Relaxed structures from a DFT study of these cases:
- bis(cyclopentadienyl)dimethylhafnium adsorbed on a full inhibitor layer of bis(dimethylamino)dimethylsilane (bound by SiMe2(NMe2)2 + H* → SiC4H12N* + C2H7N; 1.7 per nm²) on amorphous HfO2 with 6.7 OH per nm²
- the reaction O-H* + HfCp2Me2 → O-Hf(C5H5)2Me* + CH4 (HfCp2Me2 = bis(cyclopentadienyl)dimethylhafnium) at a full inhibitor layer of bis(dimethylamino)dimethylsilane (bound by SiMe2(NMe2)2 + H* → SiC4H12N* + C2H7N; 1.7 per nm²) on amorphous HfO2 with 6.7 OH per nm²
- the reaction O-H* + HfCp2Me2 → O-Hf(C5H5)Me2* + CpH (HfCp2Me2 = bis(cyclopentadienyl)dimethylhafnium) at a full inhibitor layer of bis(dimethylamino)dimethylsilane (bound by SiMe2(NMe2)2 + H* → SiC4H12N* + C2H7N; 1.7 per nm²) on amorphous HfO2 with 6.7 OH per nm²
- the reaction O-[C4H12NSi]* + HfCp2Me2 → O-Hf(C5H5)2Me* + [C4H12NSi]Me (HfCp2Me2 = bis(cyclopentadienyl)dimethylhafnium) at a full inhibitor layer of bis(dimethylamino)dimethylsilane (bound by SiMe2(NMe2)2 + H* → SiC4H12N* + C2H7N; 1.7 per nm²) on amorphous HfO2 with 6.7 OH per nm²
- bis(cyclopentadienyl)dimethylhafnium adsorbed on a full inhibitor layer of bis(dimethylamino)dimethylsilane (bound by SiMe2(NMe2)2 + H* → SiC4H12N* + C2H7N; 1.7 per nm²), less one molecule per cell, on amorphous HfO2 with 6.7 OH per nm²
- the reaction O-H* + HfCp2Me2 → O-Hf(C5H5)2Me* + CH4 (HfCp2Me2 = bis(cyclopentadienyl)dimethylhafnium) at a full inhibitor layer of bis(dimethylamino)dimethylsilane (bound by SiMe2(NMe2)2 + H* → SiC4H12N* + C2H7N; 1.7 per nm²), less one molecule per cell, on amorphous HfO2 with 6.7 OH per nm²
- the reaction O-H* + HfCp2Me2 → O-Hf(C5H5)Me2* + CpH (HfCp2Me2 = bis(cyclopentadienyl)dimethylhafnium) at a full inhibitor layer of bis(dimethylamino)dimethylsilane (bound by SiMe2(NMe2)2 + H* → SiC4H12N* + C2H7N; 1.7 per nm²), less one molecule per cell, on amorphous HfO2 with 6.7 OH per nm²
- the reaction O-[C4H12NSi]* + HfCp2Me2 → O-Hf(C5H5)2Me* + [C4H12NSi]Me (HfCp2Me2 = bis(cyclopentadienyl)dimethylhafnium) at a full inhibitor layer of bis(dimethylamino)dimethylsilane (bound by SiMe2(NMe2)2 + H* → SiC4H12N* + C2H7N; 1.7 per nm²), less one molecule per cell, on amorphous HfO2 with 6.7 OH per nm²

They can include metastable forms and reference structures, such as a clean host or a free molecule. Learned potentials proposed many of the starting structures, and made any amorphous part.

A slab (C20H52Hf29N2O63Si2), relaxed in r2SCAN+rVV10 with the first 49 atoms held:
168
Lattice="11.0452 0 0 -0.3012 10.8186 0 0 0 32.5" pbc="T T F"
H 3.936 6.808 6
O 4.147 7.473 6.655
H 0.503 1.544 7.021
H 2.618 3.776 7.005
O 1.034 0.885 7.479
O 1.971 3.436 7.627
H 6.892 8.544 7.691
O 1.544 9.102 7.869
O 9.528 8.735 8.066
Hf 3.057 7.979 8.209
H 4.377 10.627 8.22
O 2.018 6.307 8.3
O 4.565 9.685 8.312
O 6.901 8.257 8.61
Hf -0.088 9.996 8.559
O 10.165 4.413 8.75
Hf 2.333 1.742 8.914
O 4.261 1.958 8.916
Hf 1.026 4.792 8.981
H 6.879 6.044 8.958
O 9.872 0.572 9.287
O 6.962 5.309 9.578
O 7.571 2.533 9.751
Hf 8.725 8.243 9.782
O 1.72 0.124 9.932
Hf 5.617 9.168 10.042
O 1.548 3.061 10.13
Hf 8.717 4.309 10.109
O 3.958 7.954 10.117
Hf 5.618 2.347 10.356
O 9.403 6.454 10.389
O 10.53 9.066 10.431
O 5.564 0.263 10.567
Hf 8.797 1.012 10.78
O 7.66 9.826 10.836
O 0.983 5.385 10.872
O 5.046 4.194 10.951
O 6.887 7.56 10.973
O 9.74 2.813 11.216
Hf 6.206 5.764 11.69
O 1.466 8.172 11.661
Hf 0.733 10.249 11.7
Hf -0.152 6.857 11.828
Hf 0.517 3.438 11.92
O 7.726 4.499 11.956
O 4.279 2.079 12.061
O 6.846 1.814 12.203
Hf 3.387 7.977 12.179
O 5.192 9.052 12.168
O 9.963 0.172 12.266
O 4.181 6.119 12.346
O 0.993 1.488 12.353
O 2.788 10.183 12.545
Hf 5.152 0.299 12.631
O 10.294 5.039 12.602
Hf 7.388 8.71 12.734
Hf 4.039 3.969 12.817
O 9.41 8.1 12.786
O 2.075 3.962 13.154
O 6.751 6.899 13.462
O 6.694 10.468 13.482
Hf 7.494 3.142 13.595
O 5.807 4.29 13.61
O 0.455 9.91 13.733
O 0.379 6.88 13.921
Hf 10.795 1.067 14.001
O -0.058 3.158 14.231
O 3.015 8.119 14.237
O 8.867 1.738 14.274
O 4.444 0.101 14.525
Hf 10.235 5.16 14.588
Hf 10.159 8.6 14.744
O 8.291 4.71 14.812
O 7.954 8.782 14.82
Hf 2.257 10.081 14.762
H 5.805 4.897 14.921
O 3.874 2.798 14.984
Hf 7.906 0.145 15.136
O 1.569 1.223 15.094
O 6.558 1.888 15.063
Hf 1.884 3.327 15.129
O 3.241 5.223 15.061
Hf 7.42 6.733 15.357
Hf 1.943 6.8 15.366
O 9.629 10.525 15.403
O 9.458 6.853 15.635
O 0.765 5.052 15.825
O 5.891 5.354 15.842
O 1.002 8.623 15.865
Hf 4.893 1.397 16.009
O 6.224 10.758 16.697
O 3.116 10.701 16.758
Hf 4.208 4.831 16.866
O 6.571 7.764 16.868
H 6.108 9.818 16.942
O 2.437 3.602 17.21
O 2.989 6.596 17.172
H 7.741 4.096 17.264
O 5.018 2.925 17.439
H 6.014 7.264 17.48
H 1.727 4.146 17.58
H 0.083 10.28 17.576
H 8.058 2.43 17.718
H 2.994 7.398 17.764
H 0.866 1.113 17.933
C 8.001 3.453 18.107
H 5.715 3.048 18.164
C 0.963 0.075 18.266
Si 2.47 10.466 18.253
H 8.997 3.734 18.476
O 5.172 5.516 18.515
H 8.312 6.361 18.572
H 0.675 8.252 18.812
N 2.708 8.801 18.812
N 6.971 3.524 19.147
H 4.79 9.013 19.083
H 3.432 1.821 19.206
H 0.228 10.803 19.265
H 4.759 0.673 19.393
C 3.671 0.781 19.438
C 1.554 8.156 19.448
H 0.702 2.848 19.465
C 7.748 6.372 19.507
Si 6.352 5.136 19.566
H 1.757 7.09 19.585
H 7.367 7.389 19.631
C 3.93 8.564 19.587
H 7.227 1.519 19.714
H 4.118 7.489 19.662
C 7.185 2.513 20.175
C 0.837 3.661 20.162
H 3.049 3.851 20.258
H 8.454 6.182 20.32
H 1.323 8.575 20.44
H 3.369 0.582 20.47
C 2.078 4.192 20.581
H 3.873 8.979 20.604
H 10.171 1.307 20.725
H 8.128 2.66 20.719
H 9.794 4.22 20.717
C 10.855 4.383 20.827
H 6.37 2.515 20.898
C 5.685 5.06 21.301
H 4.907 4.306 21.428
C 1.821 5.223 21.51
H 1.37 0.104 21.565
H 5.248 6.03 21.555
C 10.516 1.25 21.747
C 0.422 5.35 21.654
H 6.468 4.853 22.034
H 2.567 5.797 22.04
C 0.651 0.614 22.189
H 3.665 2.077 22.19
H -0.088 6.046 22.302
Hf 0.988 3.078 22.589
C 9.883 1.825 22.873
H 8.963 2.391 22.87
C 3.145 2.615 22.99
H 3.678 3.561 23.136
C 0.733 0.771 23.594
H 3.271 2.028 23.905
C 10.659 1.515 24.016
H 1.525 0.401 24.224
C 0.684 4.27 24.461
H 1.281 5.188 24.45
H 10.69 4.567 24.642
H 10.437 1.813 25.028
H 0.999 3.682 25.33

A slab (C20H52Hf29N2O63Si2), relaxed in r2SCAN+rVV10 with the first 49 atoms held:
168
Lattice="11.0452 0 0 -0.3012 10.8186 0 0 0 32.5" pbc="T T F"
H 3.936 6.808 6
O 4.147 7.473 6.655
H 0.503 1.544 7.021
H 2.618 3.776 7.005
O 1.034 0.885 7.479
O 1.971 3.436 7.627
H 6.892 8.544 7.691
O 1.544 9.102 7.869
O 9.528 8.735 8.066
Hf 3.057 7.979 8.209
H 4.377 10.627 8.22
O 2.018 6.307 8.3
O 4.565 9.685 8.312
O 6.901 8.257 8.61
Hf -0.088 9.996 8.559
O 10.165 4.413 8.75
Hf 2.333 1.742 8.914
O 4.261 1.958 8.916
Hf 1.026 4.792 8.981
H 6.879 6.044 8.958
O 9.872 0.572 9.287
O 6.962 5.309 9.578
O 7.571 2.533 9.751
Hf 8.725 8.243 9.782
O 1.72 0.124 9.932
Hf 5.617 9.168 10.042
O 1.548 3.061 10.13
Hf 8.717 4.309 10.109
O 3.958 7.954 10.117
Hf 5.618 2.347 10.356
O 9.403 6.454 10.389
O 10.53 9.066 10.431
O 5.564 0.263 10.567
Hf 8.797 1.012 10.78
O 7.66 9.826 10.836
O 0.983 5.385 10.872
O 5.046 4.194 10.951
O 6.887 7.56 10.973
O 9.74 2.813 11.216
Hf 6.206 5.764 11.69
O 1.466 8.172 11.661
Hf 0.733 10.249 11.7
Hf -0.152 6.857 11.828
Hf 0.517 3.438 11.92
O 7.726 4.499 11.956
O 4.279 2.079 12.061
O 6.846 1.814 12.203
Hf 3.387 7.977 12.179
O 5.192 9.052 12.168
O 9.966 0.173 12.264
O 4.178 6.118 12.343
O 0.995 1.489 12.353
O 2.788 10.186 12.55
Hf 5.156 0.299 12.632
O 10.294 5.038 12.6
Hf 7.385 8.702 12.739
Hf 4.037 3.967 12.815
O 9.409 8.101 12.79
O 2.073 3.966 13.154
O 6.749 6.896 13.466
O 6.699 10.467 13.482
Hf 7.492 3.146 13.592
O 5.804 4.291 13.611
O 0.455 9.911 13.731
O 0.384 6.878 13.917
Hf 10.795 1.068 13.998
O -0.056 3.159 14.232
O 3.017 8.12 14.238
O 8.867 1.741 14.273
O 4.455 0.092 14.528
Hf 10.24 5.16 14.586
Hf 10.159 8.601 14.744
O 8.292 4.718 14.804
O 7.945 8.773 14.835
Hf 2.257 10.089 14.759
H 5.777 4.921 14.921
O 3.869 2.792 14.967
Hf 7.907 0.147 15.137
O 1.567 1.222 15.092
O 6.561 1.888 15.06
Hf 1.883 3.334 15.13
O 3.229 5.22 15.07
Hf 7.439 6.719 15.37
Hf 1.941 6.805 15.364
O 9.626 10.525 15.397
O 9.476 6.85 15.629
O 0.765 5.05 15.83
O 5.864 5.382 15.837
O 1.003 8.63 15.86
Hf 4.888 1.41 16.001
O 6.231 10.776 16.707
O 3.116 10.746 16.762
Hf 4.2 4.854 16.882
O 6.712 7.67 16.988
H 6.122 9.852 16.994
H 7.896 3.4 17.088
O 2.456 3.593 17.216
O 2.993 6.626 17.167
O 5.065 2.953 17.418
H 0.116 10.316 17.477
H 1.741 4.11 17.615
H 6.136 7.183 17.593
H 7.902 5.07 17.653
H 3 7.434 17.752
H 0.821 1.12 18.023
C 8.051 4.035 17.968
H 5.818 3.127 18.054
C 0.945 0.056 18.249
H 9.096 3.938 18.29
Si 2.465 10.506 18.253
O 5.102 5.489 18.58
N 2.762 8.849 18.796
H 0.745 8.253 18.92
H 4.853 9.104 18.949
H 7.45 1.622 18.972
N 7.121 3.702 19.044
H 3.347 1.881 19.215
H 0.17 10.663 19.21
C 3.621 0.849 19.447
H 4.712 0.779 19.405
H 0.139 3.056 19.514
H 7.815 6.823 19.471
C 1.662 8.191 19.507
C 4.031 8.643 19.502
H 1.898 7.134 19.646
H 4.244 7.572 19.571
C 7.476 2.449 19.695
Si 6.139 4.991 19.735
H 8.488 2.482 20.123
C 0.33 3.908 20.15
H 9.37 4.855 20.348
C 7.158 6.46 20.266
H 3.318 0.625 20.474
H 6.775 2.218 20.496
H 2.519 3.747 20.549
H 6.496 7.287 20.536
H 1.478 8.624 20.503
H 4.021 9.062 20.519
C 10.423 4.86 20.58
C 1.588 4.27 20.702
H 0.902 1.083 20.892
H 4.731 3.329 20.927
H 7.768 6.229 21.142
C 5.246 4.256 21.194
C 0.035 5.794 21.406
C 1.4 5.432 21.481
H 4.498 4.966 21.553
C 0.798 1.277 21.947
H 10.616 6.623 21.92
H 5.927 4.043 22.022
H 2.159 5.949 22.048
H 9.705 0.8 22.343
H 8.343 3.283 22.27
H 2.837 1.979 22.523
Hf 0.143 3.587 22.628
C 10.667 1.123 22.712
C 1.819 1.756 22.806
C 8.983 3.77 23.012
H 8.702 4.83 23.025
C 10.962 1.495 24.045
H 8.718 3.346 23.987
C 1.272 1.877 24.105
H 0.404 5.834 24.309
C 0.77 4.805 24.396
H 1.854 4.865 24.548
H 10.262 1.513 24.866
H 1.793 2.227 24.981
H 0.346 4.377 25.311

A slab (C20H52Hf29N2O63Si2), relaxed in r2SCAN+rVV10 with the first 49 atoms held:
168
Lattice="11.0452 0 0 -0.3012 10.8186 0 0 0 32.5" pbc="T T F"
H 3.936 6.808 6
O 4.147 7.473 6.655
H 0.503 1.544 7.021
H 2.618 3.776 7.005
O 1.034 0.885 7.479
O 1.971 3.436 7.627
H 6.892 8.544 7.691
O 1.544 9.102 7.869
O 9.528 8.735 8.066
Hf 3.057 7.979 8.209
H 4.377 10.627 8.22
O 2.018 6.307 8.3
O 4.565 9.685 8.312
O 6.901 8.257 8.61
Hf -0.088 9.996 8.559
O 10.165 4.413 8.75
Hf 2.333 1.742 8.914
O 4.261 1.958 8.916
Hf 1.026 4.792 8.981
H 6.879 6.044 8.958
O 9.872 0.572 9.287
O 6.962 5.309 9.578
O 7.571 2.533 9.751
Hf 8.725 8.243 9.782
O 1.72 0.124 9.932
Hf 5.617 9.168 10.042
O 1.548 3.061 10.13
Hf 8.717 4.309 10.109
O 3.958 7.954 10.117
Hf 5.618 2.347 10.356
O 9.403 6.454 10.389
O 10.53 9.066 10.431
O 5.564 0.263 10.567
Hf 8.797 1.012 10.78
O 7.66 9.826 10.836
O 0.983 5.385 10.872
O 5.046 4.194 10.951
O 6.887 7.56 10.973
O 9.74 2.813 11.216
Hf 6.206 5.764 11.69
O 1.466 8.172 11.661
Hf 0.733 10.249 11.7
Hf -0.152 6.857 11.828
Hf 0.517 3.438 11.92
O 7.726 4.499 11.956
O 4.279 2.079 12.061
O 6.846 1.814 12.203
Hf 3.387 7.977 12.179
O 5.192 9.052 12.168
O 9.955 0.165 12.269
O 0.982 1.478 12.345
O 4.174 6.112 12.334
O 2.795 10.177 12.545
Hf 5.149 0.299 12.633
O 10.298 5.034 12.599
Hf 7.385 8.703 12.739
Hf 4.027 3.997 12.783
O 9.408 8.094 12.789
O 2.083 3.881 13.157
O 6.741 6.891 13.463
O 6.687 10.459 13.491
Hf 7.485 3.128 13.607
O 5.783 4.253 13.612
O 0.459 9.906 13.73
O 0.386 6.871 13.912
Hf 10.797 1.063 13.997
O -0.066 3.152 14.242
O 3.031 8.116 14.235
O 8.866 1.728 14.268
O 4.422 0.161 14.522
Hf 10.233 5.154 14.585
Hf 10.169 8.592 14.746
O 8.285 4.707 14.806
O 7.949 8.767 14.832
Hf 2.259 10.086 14.764
H 5.785 4.907 14.898
O 3.213 5.185 15.002
Hf 7.917 0.131 15.139
O 1.581 1.215 15.085
O 6.57 1.865 15.093
O 3.888 2.84 15.229
Hf 1.874 3.328 15.16
Hf 7.431 6.715 15.367
Hf 1.959 6.787 15.354
O 9.637 10.517 15.402
O 9.469 6.843 15.627
O 0.759 5.052 15.824
O 5.865 5.361 15.817
O 1.005 8.616 15.854
Hf 4.928 1.342 16.081
O 6.258 10.71 16.717
Hf 4.208 4.702 16.816
O 3.146 10.639 16.767
O 6.667 7.667 16.965
H 6.166 9.778 16.994
O 3.026 6.527 17.12
O 2.381 3.611 17.255
H 7.503 4.57 17.373
O 5.072 2.846 17.523
H 8.107 2.935 17.519
H 6.069 7.168 17.538
H 0.185 10.657 17.514
H 1.71 4.19 17.641
H 3.056 7.284 17.751
C 7.944 3.866 18.078
H 1.134 1.328 18.206
H 5.766 3.008 18.232
C 1.092 0.241 18.329
H 0.543 8.348 18.31
Si 2.531 10.407 18.282
H 8.921 4.248 18.4
O 5.066 5.405 18.518
N 2.555 8.721 18.803
C 1.254 8.112 19.1
N 7.024 3.636 19.19
H 1.355 7.024 19.152
H 0.599 0.01 19.275
H 4.995 0.38 19.281
H 3.752 1.626 19.334
H 0.009 3.355 19.304
H 7.758 6.796 19.412
C 3.929 0.555 19.458
H 7.654 1.661 19.518
H 4.527 8.747 19.553
Si 6.049 5.004 19.744
H 3.65 7.241 19.823
C 3.549 8.332 19.804
C 0.273 4.138 20.001
C 7.508 2.592 20.081
H 0.848 8.449 20.065
C 7.076 6.49 20.21
H 2.459 3.814 20.294
H 9.381 5.17 20.373
H 6.415 7.339 20.407
H 3.73 0.284 20.499
H 8.466 2.852 20.549
C 1.566 4.369 20.537
H 10.229 1.27 20.588
C 10.439 5.093 20.559
H 3.281 8.664 20.819
H 6.785 2.396 20.873
H 1.826 1.375 21.03
H 4.61 3.447 21.059
H 7.655 6.311 21.12
C 5.118 4.398 21.241
C 1.478 5.473 21.418
C 0.137 5.91 21.438
H 4.361 5.134 21.52
C 10.706 1.343 21.553
C 1.059 1.387 21.789
H 2.285 5.896 21.994
H 10.788 6.718 22.036
H 5.778 4.269 22.103
Hf 0.151 3.606 22.456
H 8.344 3.971 22.632
C 10.053 1.383 22.806
H 8.986 1.38 22.965
C 1.262 1.464 23.184
C 9.197 4.229 23.27
H 9.164 5.314 23.416
H 2.215 1.541 23.685
C -0.005 1.467 23.81
H 2.461 4.239 24.033
H 9.017 3.757 24.242
C 1.38 4.354 24.172
H 1.194 5.423 24.326
H 10.86 1.555 24.87
H 1.122 3.833 25.1

A slab (C8H36Hf28N2O63Si2), relaxed in r2SCAN+rVV10 with the first 49 atoms held:
139
Lattice="11.0452 0 0 -0.3012 10.8186 0 0 0 30" pbc="T T F"
H 3.936 6.808 6
O 4.147 7.473 6.655
H 0.503 1.544 7.021
H 2.618 3.776 7.005
O 1.034 0.885 7.479
O 1.971 3.436 7.627
H 6.892 8.544 7.691
O 1.544 9.102 7.87
O 9.528 8.735 8.066
Hf 3.057 7.979 8.209
H 4.377 10.627 8.22
O 2.018 6.307 8.3
O 4.565 9.685 8.312
O 6.901 8.257 8.61
Hf -0.088 9.996 8.559
O 10.165 4.413 8.75
Hf 2.333 1.742 8.914
O 4.261 1.958 8.916
Hf 1.026 4.792 8.981
H 6.879 6.044 8.958
O 9.872 0.572 9.287
O 6.962 5.309 9.578
O 7.571 2.533 9.751
Hf 8.725 8.243 9.782
O 1.72 0.124 9.932
Hf 5.617 9.168 10.042
O 1.548 3.061 10.13
Hf 8.717 4.309 10.109
O 3.958 7.954 10.117
Hf 5.618 2.347 10.356
O 9.403 6.454 10.389
O 10.53 9.066 10.431
O 5.564 0.263 10.567
Hf 8.797 1.012 10.78
O 7.66 9.826 10.836
O 0.983 5.385 10.872
O 5.046 4.194 10.951
O 6.887 7.56 10.973
O 9.74 2.813 11.216
Hf 6.206 5.764 11.69
O 1.466 8.172 11.661
Hf 0.733 10.249 11.7
Hf -0.152 6.857 11.828
Hf 0.517 3.438 11.92
O 7.726 4.499 11.956
O 4.279 2.079 12.061
O 6.846 1.814 12.203
Hf 3.387 7.977 12.179
O 5.192 9.052 12.168
O 9.965 0.172 12.264
O 4.179 6.118 12.344
O 0.994 1.488 12.352
O 2.79 10.185 12.548
Hf 5.151 0.298 12.633
O 10.292 5.038 12.599
Hf 7.384 8.703 12.738
Hf 4.038 3.971 12.812
O 9.409 8.101 12.79
O 2.075 3.957 13.151
O 6.749 6.895 13.464
O 6.694 10.465 13.483
Hf 7.491 3.143 13.595
O 5.804 4.289 13.609
O 0.457 9.911 13.731
O 0.384 6.876 13.915
Hf 10.794 1.066 13.996
O -0.058 3.157 14.227
O 3.02 8.122 14.239
O 8.867 1.739 14.271
O 4.445 0.1 14.53
Hf 10.237 5.158 14.585
Hf 10.16 8.603 14.743
O 8.292 4.712 14.817
O 7.945 8.773 14.833
Hf 2.256 10.087 14.765
H 5.789 4.919 14.912
O 3.875 2.804 14.993
Hf 7.908 0.146 15.134
O 1.569 1.222 15.092
O 6.559 1.884 15.061
Hf 1.882 3.326 15.124
O 3.23 5.224 15.052
Hf 7.441 6.721 15.368
Hf 1.94 6.804 15.361
O 9.627 10.524 15.395
O 9.478 6.85 15.627
O 0.763 5.048 15.826
O 5.871 5.378 15.831
O 1.003 8.627 15.858
Hf 4.893 1.402 16.013
O 6.237 10.77 16.708
O 3.117 10.727 16.774
Hf 4.199 4.825 16.852
O 6.711 7.669 16.984
H 6.135 9.841 16.985
O 2.43 3.607 17.209
O 2.971 6.597 17.17
O 5.033 2.933 17.43
H 1.71 4.166 17.532
H 7.645 4.59 17.537
H 6.13 7.171 17.576
H 8.166 2.919 17.665
H 0.113 10.008 17.72
H 3.013 7.392 17.768
H 0.745 0.907 17.903
H 5.725 3.056 18.164
C 7.961 3.825 18.247
Si 2.49 10.48 18.276
C 0.654 10.738 18.322
O 5.093 5.512 18.536
H 8.895 4.146 18.728
H 4.97 9.207 18.73
N 2.893 8.843 18.831
H 3.274 1.893 19.211
N 6.893 3.574 19.216
H 0.934 8.199 19.252
H 0.272 10.715 19.346
H 4.681 0.852 19.43
H 7.764 6.723 19.394
H 4.521 7.662 19.449
C 4.245 8.718 19.384
C 3.589 0.877 19.456
H 7.484 1.593 19.581
C 1.919 8.204 19.718
Si 6.014 5.007 19.773
H 2.215 7.164 19.896
C 7.256 2.507 20.141
C 7.215 6.345 20.261
H 4.332 9.165 20.386
H 3.277 0.657 20.482
H 8.142 2.756 20.742
H 6.694 7.196 20.709
H 1.844 8.7 20.698
H 6.429 2.291 20.817
H 4.322 3.628 20.942
H 7.941 5.979 20.993
C 4.947 4.485 21.206
H 4.28 5.311 21.469
H 5.522 4.229 22.098

A slab (C8H36Hf28N2O63Si2), relaxed in r2SCAN+rVV10 with the first 49 atoms held:
139
Lattice="11.0452 0 0 -0.3012 10.8186 0 0 0 30" pbc="T T F"
H 3.936 6.808 6
O 4.147 7.473 6.655
H 0.503 1.544 7.021
H 2.618 3.776 7.005
O 1.034 0.885 7.479
O 1.971 3.436 7.627
H 6.892 8.544 7.691
O 1.544 9.102 7.87
O 9.528 8.735 8.066
Hf 3.057 7.979 8.209
H 4.377 10.627 8.22
O 2.018 6.307 8.3
O 4.565 9.685 8.312
O 6.901 8.257 8.61
Hf -0.088 9.996 8.559
O 10.165 4.413 8.75
Hf 2.333 1.742 8.914
O 4.261 1.958 8.916
Hf 1.026 4.792 8.981
H 6.879 6.044 8.958
O 9.872 0.572 9.287
O 6.962 5.309 9.578
O 7.571 2.533 9.751
Hf 8.725 8.243 9.782
O 1.72 0.124 9.932
Hf 5.617 9.168 10.042
O 1.548 3.061 10.13
Hf 8.717 4.309 10.109
O 3.958 7.954 10.117
Hf 5.618 2.347 10.356
O 9.403 6.454 10.389
O 10.53 9.066 10.431
O 5.564 0.263 10.567
Hf 8.797 1.012 10.78
O 7.66 9.826 10.836
O 0.983 5.385 10.872
O 5.046 4.194 10.951
O 6.887 7.56 10.973
O 9.74 2.813 11.216
Hf 6.206 5.764 11.69
O 1.466 8.172 11.661
Hf 0.733 10.249 11.7
Hf -0.152 6.857 11.828
Hf 0.517 3.438 11.92
O 7.726 4.499 11.956
O 4.279 2.079 12.061
O 6.846 1.814 12.203
Hf 3.387 7.977 12.179
O 5.192 9.052 12.168
O 9.974 0.176 12.263
O 1.003 1.493 12.359
O 4.181 6.123 12.352
Hf 5.148 0.297 12.631
O 10.291 5.041 12.6
O 2.786 10.191 12.555
Hf 7.38 8.705 12.74
Hf 4.04 3.952 12.827
O 9.405 8.109 12.787
O 2.07 4.001 13.148
O 6.749 6.899 13.469
O 6.696 10.471 13.481
Hf 7.496 3.156 13.586
O 5.812 4.307 13.611
O 0.457 9.916 13.735
O 0.376 6.895 13.914
Hf 10.797 1.072 14
O -0.053 3.16 14.225
O 3.011 8.117 14.236
O 8.869 1.745 14.266
O 4.463 0.052 14.542
Hf 10.241 5.168 14.584
Hf 10.15 8.606 14.737
O 3.867 2.759 14.843
O 8.293 4.717 14.822
O 7.943 8.778 14.834
Hf 2.251 10.084 14.767
H 5.777 4.908 14.948
Hf 7.909 0.155 15.132
O 1.564 1.228 15.111
O 6.564 1.907 15.054
Hf 1.879 3.342 15.117
O 3.233 5.207 15.112
Hf 7.438 6.714 15.371
Hf 1.933 6.811 15.371
O 9.625 10.53 15.395
O 9.474 6.856 15.628
O 0.781 5.064 15.794
O 5.865 5.368 15.864
O 1.008 8.634 15.864
Hf 4.882 1.433 15.952
O 6.231 10.803 16.699
O 3.106 10.788 16.799
Hf 4.177 4.901 16.909
O 6.722 7.668 16.988
H 6.115 9.876 16.973
O 2.466 3.582 17.184
O 3.011 6.684 17.165
O 4.974 2.941 17.427
H 7.663 4.573 17.486
H 8.126 2.884 17.554
H 6.158 7.178 17.601
H 2.744 2.811 17.688
H 3.033 7.488 17.76
H 0.129 9.914 17.783
H 0.684 0.828 17.872
H 5.71 3.05 18.122
C 7.967 3.778 18.168
Si 2.487 10.492 18.291
C 0.643 10.694 18.342
H 8.92 4.052 18.637
O 5.121 5.53 18.592
H 5.006 9.287 18.684
N 2.942 8.867 18.832
N 6.911 3.535 19.154
H 7.868 6.655 19.332
H 1.006 8.194 19.322
C 4.312 8.769 19.348
H 4.633 0.954 19.428
H 3.136 1.882 19.447
H 4.617 7.72 19.393
H 0.27 10.709 19.369
C 3.548 0.872 19.522
H 7.471 1.537 19.472
Si 6.092 4.982 19.772
C 2.007 8.209 19.751
H 2.322 7.173 19.91
C 7.28 2.446 20.053
C 7.346 6.285 20.218
H 4.41 9.204 20.353
H 3.328 0.522 20.537
H 8.19 2.67 20.628
H 6.865 7.144 20.692
H 1.965 8.702 20.735
H 6.472 2.237 20.753
H 8.092 5.896 20.916
H 4.425 3.63 21.016
C 5.088 4.466 21.252
H 4.46 5.305 21.564
H 5.706 4.18 22.106
